Relaxed structures from a DFT study of the etch step (*Cl)2(*O)(*OH)TiCl2 → the surface without it + TiCl4(g) (TiCl4 leaving; once the site has reacted with 4 HCl) on bare anatase TiO2(101)

They can include metastable forms and reference structures, such as a clean host or a free molecule. Learned potentials proposed many of the starting structures, and made any amorphous part.

A slab (Cl3H3O96Ti48), relaxed in r2SCAN+rVV10 with the first 36 atoms held:
150
Lattice="11.3252 0 0 0 10.2475 0 0 0 27.5" pbc="T T F"
O 3.773 1.525 6
O 7.548 1.525 6
O 11.323 1.525 6
O 1.885 6.649 6
O 5.661 6.649 6
O 9.436 6.649 6
O 1.886 3.627 6.66
O 5.661 3.627 6.66
O 9.436 3.627 6.66
O 3.773 8.751 6.66
O 7.548 8.751 6.66
O 11.323 8.751 6.66
Ti 3.774 3.12 6.878
Ti 7.549 3.12 6.878
Ti 11.324 3.12 6.878
Ti 1.886 8.243 6.878
Ti 5.661 8.243 6.878
Ti 9.436 8.243 6.878
Ti 3.773 0.345 7.408
Ti 7.548 0.345 7.408
Ti 11.323 0.345 7.408
O 3.773 5.083 7.402
O 7.548 5.083 7.402
O 11.323 5.083 7.402
Ti 1.885 5.469 7.408
Ti 5.66 5.469 7.408
Ti 9.435 5.469 7.408
O 1.886 10.207 7.402
O 5.661 10.207 7.402
O 9.436 10.207 7.402
O 3.773 2.171 8.378
O 7.549 2.171 8.378
O 11.324 2.171 8.378
O 1.886 7.295 8.378
O 5.661 7.295 8.378
O 9.436 7.295 8.378
O 7.551 10.166 9.445
O 1.883 5.04 9.457
O 5.66 5.038 9.454
O 9.434 5.036 9.463
O 0.001 10.166 9.457
O 3.773 10.165 9.452
Ti 3.773 1.673 10.315
Ti 7.545 1.67 10.32
Ti 11.318 1.672 10.314
Ti 1.889 6.783 10.301
Ti 5.664 6.79 10.321
Ti 9.441 6.781 10.32
O 1.883 2.07 10.38
O 5.659 2.069 10.375
O 9.433 2.068 10.378
O 0 7.194 10.37
O 3.775 7.194 10.367
O 7.554 7.188 10.365
O 3.773 3.564 10.947
O 11.318 3.564 10.949
O 1.888 8.691 10.945
O 5.664 8.687 10.937
O 9.441 8.687 10.937
O 7.547 3.562 10.952
Ti 1.882 3.936 11.033
Ti 9.432 3.946 11.022
Ti 5.659 3.954 11.004
Ti 0.002 9.065 10.998
Ti 3.773 9.066 10.992
Ti 7.554 9.066 10.979
O 3.771 0.609 11.843
O 7.544 0.603 11.84
O 11.312 0.617 11.85
O 5.671 5.739 11.845
O 1.891 5.756 11.837
O 9.446 5.732 11.855
O 7.56 8.643 12.938
O 5.656 3.544 12.968
O 9.43 3.529 12.998
O 1.872 3.566 12.971
O 3.787 8.661 12.97
O 11.321 8.666 12.972
Ti 3.769 0.208 13.781
Ti 7.53 0.181 13.793
Ti 11.312 0.221 13.782
Ti 1.899 5.321 13.757
Ti 5.677 5.314 13.823
Ti 9.448 5.299 13.814
O 1.877 0.593 13.863
O 5.652 0.561 13.879
O 9.425 0.573 13.888
O 0.007 5.718 13.86
O 3.784 5.719 13.851
O 7.564 5.682 13.864
O 3.781 2.085 14.384
O 7.529 2.07 14.393
O 1.897 7.22 14.437
O 5.676 7.198 14.423
O 9.446 7.194 14.436
O 11.301 2.071 14.476
Ti 5.655 2.477 14.502
Ti 0.009 7.585 14.494
Ti 3.778 7.586 14.496
Ti 7.562 7.591 14.467
Ti 1.887 2.431 14.586
Ti 9.41 2.442 14.557
O 7.536 9.322 15.322
O 5.679 4.236 15.367
O 9.473 4.233 15.391
O 1.909 4.333 15.352
O 0.006 9.384 15.357
O 3.737 9.373 15.361
O 5.65 1.989 16.431
O 1.959 2.122 16.397
O -0.001 7.122 16.446
O 3.847 7.078 16.445
O 7.563 7.054 16.423
O 9.253 1.993 16.484
Ti 1.911 3.741 17.173
O 0.06 4.281 17.313
Ti 0.097 9.139 17.283
Ti 3.693 9.12 17.311
O 5.672 9.283 17.307
O 9.368 9.376 17.305
Ti 5.706 3.772 17.428
Ti 9.502 3.787 17.354
O 3.761 4.198 17.432
Ti 7.489 8.866 17.355
O 1.868 9.03 17.361
O 7.601 4.119 17.494
Ti 5.613 0.991 17.927
Ti 0.053 6.135 17.888
Ti 3.78 6.097 17.882
Ti 7.587 6.116 17.937
Ti 9.284 0.878 17.99
O 11.249 0.535 18.127
O 5.682 5.628 18.145
O 3.837 0.476 18.153
O 7.462 0.479 18.191
O 9.479 5.62 18.159
O 1.905 5.758 18.168
H 2.362 1.905 18.779
O 5.644 2.617 18.812
O 9.919 2.62 18.766
O 7.57 7.711 18.797
O 1.687 2.609 18.889
O 3.799 7.788 18.895
O 11.198 7.832 18.87
H 3.208 8.013 19.624
H 10.629 8.129 19.594
Ti 0.155 1.778 19.738
Cl 9.52 0.339 20.422
Cl 1.479 0.267 20.768
Cl 11.259 3.319 21.332

A slab (Cl3H3O96Ti48), relaxed in r2SCAN+rVV10 with the first 36 atoms held:
150
Lattice="11.3252 0 0 0 10.2475 0 0 0 27.5" pbc="T T F"
O 3.773 1.525 6
O 7.548 1.525 6
O 11.323 1.525 6
O 1.885 6.649 6
O 5.661 6.649 6
O 9.436 6.649 6
O 1.886 3.627 6.66
O 5.661 3.627 6.66
O 9.436 3.627 6.66
O 3.773 8.751 6.66
O 7.548 8.751 6.66
O 11.323 8.751 6.66
Ti 3.774 3.12 6.878
Ti 7.549 3.12 6.878
Ti 11.324 3.12 6.878
Ti 1.886 8.243 6.878
Ti 5.661 8.243 6.878
Ti 9.436 8.243 6.878
Ti 3.773 0.345 7.408
Ti 7.548 0.345 7.408
Ti 11.323 0.345 7.408
O 3.773 5.083 7.402
O 7.548 5.083 7.402
O 11.323 5.083 7.402
Ti 1.885 5.469 7.408
Ti 5.66 5.469 7.408
Ti 9.435 5.469 7.408
O 1.886 10.207 7.402
O 5.661 10.207 7.402
O 9.436 10.207 7.402
O 3.773 2.171 8.378
O 7.549 2.171 8.378
O 11.324 2.171 8.378
O 1.886 7.295 8.378
O 5.661 7.295 8.378
O 9.436 7.295 8.378
O 7.55 10.167 9.445
O 1.884 5.037 9.459
O 5.658 5.037 9.454
O 9.434 5.036 9.46
O 0.001 10.167 9.455
O 3.773 10.166 9.454
Ti 3.772 1.674 10.316
Ti 7.544 1.672 10.32
Ti 11.318 1.674 10.313
Ti 1.891 6.781 10.303
Ti 5.665 6.789 10.322
Ti 9.441 6.782 10.32
O 1.883 2.071 10.378
O 5.658 2.071 10.374
O 9.433 2.07 10.376
O 0.002 7.194 10.369
O 3.775 7.193 10.371
O 7.554 7.188 10.365
O 11.319 3.564 10.949
O 1.889 8.69 10.944
O 5.663 8.688 10.935
O 9.441 8.688 10.936
O 3.771 3.564 10.952
O 7.546 3.563 10.955
Ti 1.881 3.936 11.036
Ti 9.432 3.947 11.019
Ti 5.658 3.955 11.006
Ti 0.003 9.065 10.995
Ti 3.772 9.067 10.993
Ti 7.553 9.067 10.978
O 3.768 0.613 11.846
O 7.543 0.605 11.839
O 11.317 0.619 11.847
O 1.889 5.749 11.84
O 5.674 5.737 11.844
O 9.45 5.733 11.851
O 7.555 8.646 12.936
O 5.647 3.541 12.973
O 9.434 3.529 12.989
O 1.867 3.555 12.986
O 0 8.67 12.967
O 3.786 8.665 12.968
Ti 3.767 0.212 13.785
Ti 7.532 0.186 13.792
Ti 11.311 0.23 13.777
Ti 1.903 5.315 13.763
Ti 5.679 5.314 13.825
Ti 9.446 5.298 13.816
O 3.787 5.722 13.84
O 1.878 0.603 13.872
O 5.65 0.569 13.879
O 9.427 0.578 13.879
O 0.011 5.709 13.874
O 7.563 5.687 13.856
O 3.774 2.081 14.43
O 7.529 2.073 14.392
O 1.899 7.217 14.431
O 5.678 7.199 14.427
O 9.45 7.196 14.423
O 11.302 2.077 14.48
Ti 5.653 2.48 14.51
Ti 0.01 7.585 14.482
Ti 3.78 7.584 14.489
Ti 7.564 7.594 14.463
Ti 1.882 2.439 14.609
Ti 9.406 2.452 14.55
O 7.552 9.326 15.318
O 0.013 9.39 15.347
O 5.674 4.241 15.372
O 9.441 4.235 15.376
O 1.951 4.326 15.36
O 3.748 9.368 15.357
O 5.67 1.995 16.437
O 0.006 7.145 16.436
O 3.845 7.062 16.435
O 7.585 7.055 16.421
O 9.259 1.997 16.478
O 1.888 2.119 16.455
Ti 1.915 3.728 17.192
O 0.041 4.316 17.231
Ti 0.126 9.127 17.262
Ti 3.728 9.115 17.303
O 5.703 9.27 17.296
O 9.396 9.394 17.307
Ti 5.719 3.771 17.438
Ti 9.521 3.785 17.372
Ti 7.52 8.865 17.354
O 1.881 9.027 17.351
O 7.604 4.128 17.499
O 3.759 4.191 17.464
Ti 5.628 0.989 17.93
Ti 0.053 6.136 17.87
Ti 3.783 6.097 17.88
Ti 7.596 6.116 17.934
Ti 9.287 0.899 17.98
O 3.875 0.452 18.131
O 11.287 0.568 18.119
O 5.685 5.636 18.141
O 7.48 0.48 18.199
O 9.488 5.623 18.175
O 1.897 5.762 18.193
O 5.664 2.615 18.818
O 9.916 2.62 18.769
O 7.595 7.712 18.795
O 3.806 7.787 18.892
O 11.198 7.839 18.858
O 1.534 2.891 19.02
H 10.557 8.136 19.52
H 3.199 8.029 19.603
Ti 0.194 1.64 19.727
H 1.844 3.423 19.765
Cl 9.568 0.254 20.407
Cl 1.636 0.194 20.647
Cl 11.234 3.01 21.505

A slab (Cl3H3O96Ti48), relaxed in r2SCAN+rVV10 with the first 36 atoms held:
150
Lattice="11.3252 0 0 0 10.2475 0 0 0 27.5" pbc="T T F"
O 3.773 1.525 6
O 7.548 1.525 6
O 11.323 1.525 6
O 1.885 6.649 6
O 5.661 6.649 6
O 9.436 6.649 6
O 1.886 3.627 6.66
O 5.661 3.627 6.66
O 9.436 3.627 6.66
O 3.773 8.751 6.66
O 7.548 8.751 6.66
O 11.323 8.751 6.66
Ti 3.774 3.12 6.878
Ti 7.549 3.12 6.878
Ti 11.324 3.12 6.878
Ti 1.886 8.243 6.878
Ti 5.661 8.243 6.878
Ti 9.436 8.243 6.878
Ti 3.773 0.345 7.408
Ti 7.548 0.345 7.408
Ti 11.323 0.345 7.408
O 3.773 5.083 7.402
O 7.548 5.083 7.402
O 11.323 5.083 7.402
Ti 1.885 5.469 7.408
Ti 5.66 5.469 7.408
Ti 9.435 5.469 7.408
O 1.886 10.207 7.402
O 5.661 10.207 7.402
O 9.436 10.207 7.402
O 3.773 2.171 8.378
O 7.549 2.171 8.378
O 11.324 2.171 8.378
O 1.886 7.295 8.378
O 5.661 7.295 8.378
O 9.436 7.295 8.378
O 7.55 10.166 9.444
O 1.883 5.038 9.46
O 5.66 5.038 9.456
O 9.434 5.036 9.462
O 0 10.167 9.452
O 3.774 10.166 9.451
Ti 3.772 1.676 10.314
Ti 7.545 1.672 10.319
Ti 11.319 1.669 10.32
Ti 1.886 6.779 10.304
Ti 5.664 6.791 10.321
Ti 9.444 6.784 10.318
O 1.885 2.072 10.377
O 5.658 2.072 10.374
O 9.432 2.07 10.376
O 0.001 7.192 10.369
O 3.774 7.193 10.367
O 7.553 7.188 10.367
O 1.888 8.692 10.938
O 5.663 8.688 10.934
O 9.44 8.688 10.935
O 3.773 3.564 10.953
O 7.546 3.563 10.954
O 11.319 3.564 10.953
Ti 1.881 3.936 11.036
Ti 9.434 3.945 11.019
Ti 5.658 3.955 11.005
Ti 0.004 9.073 10.996
Ti 3.77 9.065 10.986
Ti 7.553 9.067 10.976
O 3.767 0.61 11.842
O 7.542 0.603 11.837
O 11.32 0.616 11.845
O 5.667 5.74 11.849
O 1.892 5.751 11.843
O 9.448 5.733 11.853
O 7.552 8.645 12.939
O 5.657 3.544 12.973
O 9.43 3.529 12.994
O 1.872 3.556 12.979
O 0.003 8.664 12.957
O 3.785 8.658 12.965
Ti 3.775 0.212 13.774
Ti 7.537 0.188 13.791
Ti 11.304 0.203 13.811
Ti 1.887 5.312 13.767
Ti 5.678 5.322 13.821
Ti 9.457 5.309 13.806
O 1.881 0.579 13.889
O 5.658 0.571 13.87
O 9.421 0.589 13.867
O 0.008 5.709 13.868
O 3.782 5.717 13.861
O 7.562 5.691 13.859
O 3.782 2.079 14.401
O 7.532 2.073 14.406
O 1.893 7.222 14.427
O 5.673 7.196 14.446
O 9.448 7.196 14.429
O 11.302 2.069 14.484
Ti 5.658 2.478 14.502
Ti 0.007 7.613 14.493
Ti 3.77 7.583 14.483
Ti 7.563 7.594 14.463
Ti 1.884 2.422 14.591
Ti 9.414 2.451 14.55
O 7.555 9.331 15.324
O 11.275 9.375 15.337
O 5.681 4.242 15.371
O 9.468 4.242 15.38
O 1.915 4.302 15.36
O 3.781 9.374 15.354
O 5.666 1.998 16.438
O 1.939 2.076 16.422
O 7.586 7.064 16.423
O 0.028 7.153 16.439
O 9.266 2.008 16.494
O 3.78 7.104 16.454
H 1.837 0.206 16.983
Ti 1.88 3.727 17.196
O 1.853 9.496 17.212
Ti 9.526 3.83 17.339
O 0.062 4.267 17.307
Ti 3.823 9.116 17.3
O 5.678 9.251 17.266
O 9.401 9.36 17.315
Ti 5.714 3.807 17.406
O 3.761 4.195 17.419
Ti 7.527 8.881 17.355
Ti 11.287 9.024 17.419
O 7.597 4.16 17.483
Ti 3.743 6.078 17.875
Ti 7.588 6.134 17.935
Ti 0.059 6.21 17.934
Ti 5.664 1.037 17.954
Ti 9.328 0.952 18.023
O 5.663 5.656 18.131
O 9.489 5.664 18.134
O 3.916 0.455 18.192
O 7.482 0.453 18.177
O 11.188 0.548 18.216
O 1.909 5.705 18.176
O 5.675 2.647 18.815
O 9.89 2.676 18.774
O 7.548 7.737 18.79
O 0.052 7.843 18.794
O 3.68 7.827 18.844
H 2.368 1.989 18.922
O 1.649 2.65 18.925
H 3.22 8.101 19.646
Ti 0.111 1.799 19.816
Cl 9.449 0.498 20.495
Cl 1.462 0.331 20.837
Cl 11.227 3.386 21.361

A slab (Cl3H3O96Ti48), relaxed in r2SCAN+rVV10 with the first 36 atoms held:
150
Lattice="11.3252 0 0 0 10.2475 0 0 0 30" pbc="T T F"
O 3.773 1.525 6
O 7.548 1.525 6
O 11.323 1.525 6
O 1.885 6.649 6
O 5.661 6.649 6
O 9.436 6.649 6
O 1.886 3.627 6.66
O 5.661 3.627 6.66
O 9.436 3.627 6.66
O 3.773 8.751 6.66
O 7.548 8.751 6.66
O 11.323 8.751 6.66
Ti 3.774 3.12 6.878
Ti 7.549 3.12 6.878
Ti 11.324 3.12 6.878
Ti 1.886 8.243 6.878
Ti 5.661 8.243 6.878
Ti 9.436 8.243 6.878
Ti 3.773 0.345 7.408
Ti 7.548 0.345 7.408
Ti 11.323 0.345 7.408
O 3.773 5.083 7.402
O 7.548 5.083 7.402
O 11.323 5.083 7.402
Ti 1.885 5.469 7.408
Ti 5.66 5.469 7.408
Ti 9.435 5.469 7.408
O 1.886 10.207 7.402
O 5.661 10.207 7.402
O 9.436 10.207 7.402
O 3.773 2.171 8.378
O 7.549 2.171 8.378
O 11.324 2.171 8.378
O 1.886 7.295 8.378
O 5.661 7.295 8.378
O 9.436 7.295 8.378
O 7.551 10.167 9.446
O 1.883 5.04 9.457
O 5.66 5.038 9.454
O 9.434 5.036 9.464
O 0.001 10.166 9.457
O 3.773 10.165 9.453
Ti 3.773 1.673 10.315
Ti 7.545 1.671 10.32
Ti 11.318 1.672 10.314
Ti 1.89 6.783 10.301
Ti 5.664 6.79 10.321
Ti 9.441 6.781 10.32
O 1.883 2.07 10.38
O 5.659 2.07 10.374
O 9.433 2.069 10.378
O 0 7.194 10.37
O 3.775 7.194 10.367
O 7.554 7.189 10.365
O 3.772 3.564 10.948
O 1.887 8.691 10.946
O 5.664 8.688 10.937
O 9.441 8.687 10.937
O 7.547 3.562 10.953
O 11.318 3.564 10.95
Ti 1.882 3.936 11.034
Ti 9.432 3.946 11.023
Ti 5.659 3.954 11.005
Ti 0.002 9.065 10.997
Ti 3.772 9.067 10.992
Ti 7.553 9.066 10.979
O 3.771 0.61 11.843
O 7.544 0.603 11.841
O 11.312 0.617 11.85
O 5.671 5.739 11.845
O 1.89 5.756 11.837
O 9.446 5.733 11.856
O 7.56 8.643 12.938
O 5.656 3.544 12.968
O 9.429 3.529 12.998
O 1.871 3.567 12.972
O 3.787 8.661 12.971
O 11.321 8.666 12.973
Ti 3.769 0.209 13.781
Ti 7.529 0.182 13.793
Ti 11.311 0.221 13.781
Ti 1.899 5.322 13.757
Ti 5.677 5.316 13.822
Ti 9.448 5.299 13.814
O 1.877 0.594 13.863
O 5.652 0.561 13.879
O 9.425 0.574 13.888
O 0.006 5.719 13.86
O 3.784 5.72 13.852
O 7.565 5.683 13.864
O 3.781 2.086 14.384
O 7.529 2.07 14.393
O 1.896 7.22 14.438
O 5.675 7.198 14.424
O 9.446 7.194 14.437
O 11.301 2.072 14.477
Ti 5.654 2.479 14.502
Ti 0.007 7.586 14.493
Ti 3.777 7.587 14.496
Ti 7.562 7.592 14.467
Ti 1.886 2.432 14.586
Ti 9.41 2.441 14.557
O 7.536 9.323 15.322
O 5.678 4.237 15.367
O 9.474 4.234 15.392
O 1.909 4.334 15.352
O 0.005 9.385 15.356
O 3.737 9.374 15.361
O 5.65 1.99 16.431
O 1.96 2.123 16.398
O -0.001 7.122 16.447
O 3.847 7.079 16.446
O 7.563 7.055 16.424
O 9.252 1.994 16.485
Ti 1.91 3.744 17.174
O 0.06 4.283 17.314
Ti 0.097 9.14 17.283
Ti 3.694 9.121 17.311
O 5.672 9.285 17.305
O 9.368 9.377 17.305
Ti 5.706 3.773 17.428
Ti 9.501 3.788 17.354
O 3.761 4.2 17.432
Ti 7.489 8.867 17.355
O 1.868 9.031 17.36
O 7.601 4.12 17.495
Ti 5.613 0.992 17.927
Ti 0.051 6.136 17.89
Ti 3.78 6.099 17.884
Ti 7.586 6.118 17.937
Ti 9.284 0.879 17.99
O 11.249 0.536 18.127
O 5.682 5.629 18.146
O 3.837 0.477 18.154
O 7.462 0.48 18.193
O 9.478 5.622 18.16
O 1.905 5.759 18.169
H 2.362 1.905 18.776
O 5.644 2.619 18.812
O 9.92 2.621 18.766
O 7.569 7.713 18.797
O 1.687 2.609 18.888
O 3.8 7.79 18.896
O 11.196 7.836 18.87
H 3.217 8.018 19.63
H 10.624 8.138 19.589
Ti 0.156 1.777 19.737
Cl 9.52 0.339 20.421
Cl 1.48 0.267 20.768
Cl 11.261 3.316 21.334

A slab (Cl4H4O96Ti48), relaxed in r2SCAN+rVV10 with the first 36 atoms held:
152
Lattice="11.3252 0 0 0 10.2475 0 0 0 30" pbc="T T F"
O 3.773 1.525 6
O 7.548 1.525 6
O 11.323 1.525 6
O 1.885 6.649 6
O 5.661 6.649 6
O 9.436 6.649 6
O 1.886 3.627 6.66
O 5.661 3.627 6.66
O 9.436 3.627 6.66
O 3.773 8.751 6.66
O 7.548 8.751 6.66
O 11.323 8.751 6.66
Ti 3.774 3.12 6.878
Ti 7.549 3.12 6.878
Ti 11.324 3.12 6.878
Ti 1.886 8.243 6.878
Ti 5.661 8.243 6.878
Ti 9.436 8.243 6.878
Ti 3.773 0.345 7.408
Ti 7.548 0.345 7.408
Ti 11.323 0.345 7.408
O 3.773 5.083 7.402
O 7.548 5.083 7.402
O 11.323 5.083 7.402
Ti 1.885 5.469 7.408
Ti 5.66 5.469 7.408
Ti 9.435 5.469 7.408
O 1.886 10.207 7.402
O 5.661 10.207 7.402
O 9.436 10.207 7.402
O 3.773 2.171 8.378
O 7.549 2.171 8.378
O 11.324 2.171 8.378
O 1.886 7.295 8.378
O 5.661 7.295 8.378
O 9.436 7.295 8.378
O 5.658 5.04 9.449
O 1.883 5.039 9.461
O 9.434 5.037 9.456
O 0.001 10.165 9.458
O 3.774 10.166 9.459
O 7.549 10.166 9.45
Ti 0.002 1.668 10.31
Ti 3.767 1.673 10.317
Ti 7.541 1.672 10.319
Ti 1.893 6.763 10.308
Ti 5.661 6.796 10.319
Ti 9.44 6.795 10.306
O 1.882 2.067 10.382
O 5.657 2.069 10.372
O 9.435 2.067 10.373
O 0 7.192 10.37
O 3.777 7.197 10.372
O 7.553 7.194 10.367
O 3.771 3.565 10.947
O 7.546 3.563 10.946
O 11.319 3.563 10.945
O 1.889 8.692 10.945
O 5.663 8.688 10.948
O 9.44 8.686 10.941
Ti 9.436 3.935 11.001
Ti 5.655 3.953 10.994
Ti 0.011 9.056 11.001
Ti 3.767 9.069 11.001
Ti 7.551 9.071 10.988
Ti 1.882 3.939 11.064
O 7.546 0.615 11.844
O 5.672 5.735 11.837
O 9.445 5.734 11.843
O 1.896 5.751 11.845
O 3.764 0.62 11.852
O 11.321 0.612 11.852
O 5.65 3.539 12.962
O 9.432 3.529 12.982
O 1.865 3.551 12.983
O 0.008 8.655 12.972
O 3.772 8.677 12.979
O 7.559 8.665 12.95
Ti 0.005 0.216 13.766
Ti 3.755 0.229 13.792
Ti 7.531 0.206 13.799
Ti 1.907 5.284 13.807
Ti 5.673 5.326 13.808
Ti 9.444 5.337 13.757
O 7.563 5.707 13.847
O 1.872 0.588 13.897
O 5.653 0.581 13.88
O 9.433 0.595 13.871
O 0.006 5.709 13.861
O 3.791 5.731 13.851
O 3.765 2.088 14.443
O 7.536 2.079 14.432
O 5.678 7.216 14.398
O 9.445 7.193 14.44
O 11.304 2.074 14.473
Ti 9.427 2.444 14.524
Ti 5.65 2.492 14.5
O 1.901 7.212 14.465
Ti 0.021 7.563 14.503
Ti 3.778 7.593 14.495
Ti 7.559 7.604 14.471
Ti 1.876 2.46 14.673
O 5.689 4.251 15.348
O 7.591 9.357 15.337
O 11.305 9.356 15.344
O 1.938 4.306 15.359
O 9.444 4.264 15.353
O 3.753 9.394 15.373
O 5.626 2.013 16.437
O 3.895 7.121 16.438
O 7.506 7.118 16.419
O 1.823 2.113 16.486
O 9.336 2.053 16.503
O 0.01 7.114 16.476
Ti 9.418 3.919 17.229
Ti 0.106 9.018 17.227
O 0.025 4.283 17.326
Ti 3.713 9.142 17.312
O 5.707 9.317 17.345
Ti 1.899 3.73 17.381
Ti 5.667 3.793 17.414
O 7.556 4.177 17.423
O 3.789 4.254 17.354
Ti 7.524 8.934 17.352
O 1.876 9.035 17.381
H 0.724 1.217 17.479
O 9.433 9.407 17.454
O 0.016 0.623 17.829
Ti 5.631 1.026 17.934
Ti 3.804 6.116 17.859
Ti 7.539 6.18 17.93
Ti 9.367 0.961 18.001
O 9.413 5.698 18.022
Ti 0.068 6.08 17.964
O 7.522 0.577 18.114
O 1.923 5.777 18.132
O 3.863 0.478 18.178
O 5.67 5.654 18.185
O 5.648 2.651 18.814
O 7.588 7.768 18.795
O 9.687 2.801 18.854
O 3.807 7.801 18.892
O 11.209 7.839 18.887
O 1.923 2.92 18.993
H 2.39 2.093 19.179
H 10.473 8.041 19.479
H 3.203 7.993 19.618
Cl 9.556 0.47 20.42
Cl 11.115 5.031 20.428
Ti 10.171 2.883 20.623
Cl 8.414 3.443 21.786
Cl 0.518 2.183 21.899

A slab (Cl4H4O96Ti48), relaxed in r2SCAN+rVV10 with the first 36 atoms held:
152
Lattice="11.3252 0 0 0 10.2475 0 0 0 30" pbc="T T F"
O 3.773 1.525 6
O 7.548 1.525 6
O 11.323 1.525 6
O 1.885 6.649 6
O 5.661 6.649 6
O 9.436 6.649 6
O 1.886 3.627 6.66
O 5.661 3.627 6.66
O 9.436 3.627 6.66
O 3.773 8.751 6.66
O 7.548 8.751 6.66
O 11.323 8.751 6.66
Ti 3.774 3.12 6.878
Ti 7.549 3.12 6.878
Ti 11.324 3.12 6.878
Ti 1.886 8.243 6.878
Ti 5.661 8.243 6.878
Ti 9.436 8.243 6.878
Ti 3.773 0.345 7.408
Ti 7.548 0.345 7.408
Ti 11.323 0.345 7.408
O 3.773 5.083 7.402
O 7.548 5.083 7.402
O 11.323 5.083 7.402
Ti 1.885 5.469 7.408
Ti 5.66 5.469 7.408
Ti 9.435 5.469 7.408
O 1.886 10.207 7.402
O 5.661 10.207 7.402
O 9.436 10.207 7.402
O 3.773 2.171 8.378
O 7.549 2.171 8.378
O 11.324 2.171 8.378
O 1.886 7.295 8.378
O 5.661 7.295 8.378
O 9.436 7.295 8.378
O 7.546 10.167 9.448
O 1.887 5.037 9.465
O 5.658 5.038 9.455
O 9.435 5.036 9.457
O 0 10.168 9.454
O 3.774 10.168 9.458
Ti 0.001 1.67 10.306
Ti 3.772 1.676 10.318
Ti 7.543 1.673 10.319
Ti 1.892 6.772 10.308
Ti 5.66 6.792 10.322
Ti 9.436 6.789 10.307
O 1.885 2.073 10.379
O 5.658 2.073 10.373
O 9.437 2.07 10.371
O -0.001 7.191 10.369
O 3.774 7.194 10.375
O 7.551 7.192 10.368
O 1.889 8.691 10.936
O 5.661 8.688 10.943
O 9.438 8.688 10.935
O 3.772 3.565 10.959
O 7.547 3.564 10.953
O 11.323 3.564 10.951
Ti 9.437 3.936 11.01
Ti 5.659 3.956 11.006
Ti 0.005 9.054 10.998
Ti 3.769 9.072 10.999
Ti 7.55 9.072 10.986
Ti 1.883 3.94 11.052
O 0.003 0.618 11.845
O 7.547 0.615 11.84
O 1.888 5.749 11.849
O 5.668 5.738 11.844
O 9.44 5.735 11.842
O 3.768 0.621 11.85
O 7.551 8.667 12.946
O 5.654 3.545 12.978
O 9.441 3.529 12.981
O 1.872 3.552 13.002
O 0.007 8.66 12.955
O 3.768 8.678 12.976
Ti 0.002 0.225 13.756
Ti 3.769 0.227 13.792
Ti 7.536 0.209 13.797
Ti 1.899 5.307 13.793
Ti 5.668 5.326 13.822
Ti 9.435 5.329 13.766
O 3.782 5.733 13.849
O 1.879 0.607 13.893
O 5.656 0.586 13.879
O 9.438 0.607 13.86
O 0.004 5.705 13.865
O 7.553 5.703 13.859
O 7.534 2.085 14.421
O 5.674 7.219 14.4
O 9.44 7.2 14.416
O 3.772 2.088 14.453
O 11.312 2.076 14.507
Ti 5.654 2.496 14.522
Ti 9.423 2.451 14.542
O 1.896 7.215 14.459
Ti 0.007 7.569 14.495
Ti 3.776 7.598 14.496
Ti 7.555 7.612 14.473
Ti 1.885 2.458 14.646
O 9.425 4.269 15.346
O 7.604 9.362 15.328
O 11.315 9.362 15.304
O 1.93 4.32 15.378
O 5.642 4.256 15.372
O 3.775 9.392 15.365
O 3.9 7.105 16.433
O 7.529 7.123 16.422
O 5.657 2.011 16.458
O 1.886 2.142 16.507
O 9.284 2.069 16.494
O 11.306 7.157 16.461
O 0.005 4.367 17.229
Ti 0.138 9.054 17.196
Ti 1.855 3.78 17.291
Ti 9.418 3.912 17.25
O 1.912 9.067 17.329
Ti 3.746 9.149 17.315
O 5.744 9.338 17.314
H 0.76 1.264 17.351
Ti 5.671 3.784 17.449
O 7.55 4.182 17.434
Ti 7.564 8.938 17.365
O 9.449 9.429 17.419
O 3.732 4.187 17.498
O 0.035 0.663 17.656
Ti 3.782 6.118 17.863
Ti 7.534 6.183 17.934
Ti 5.673 1.013 17.955
Ti 9.4 0.975 18.009
Ti 0.038 6.126 17.961
O 9.404 5.705 18.055
O 1.911 5.807 18.062
O 3.909 0.464 18.202
O 7.56 0.567 18.193
O 5.656 5.649 18.169
O 5.681 2.647 18.838
O 9.805 2.819 18.798
O 7.581 7.773 18.799
O 11.253 7.908 18.845
O 3.826 7.795 18.883
O 1.269 2.966 19.014
H 1.949 2.418 19.434
H 3.279 8.001 19.649
H 10.666 8.191 19.559
Cl 9.984 0.461 20.309
Ti 10.888 2.918 20.35
Cl 11.319 5.268 20.389
Cl 1.107 2.098 21.769
Cl 9.286 3.333 21.825
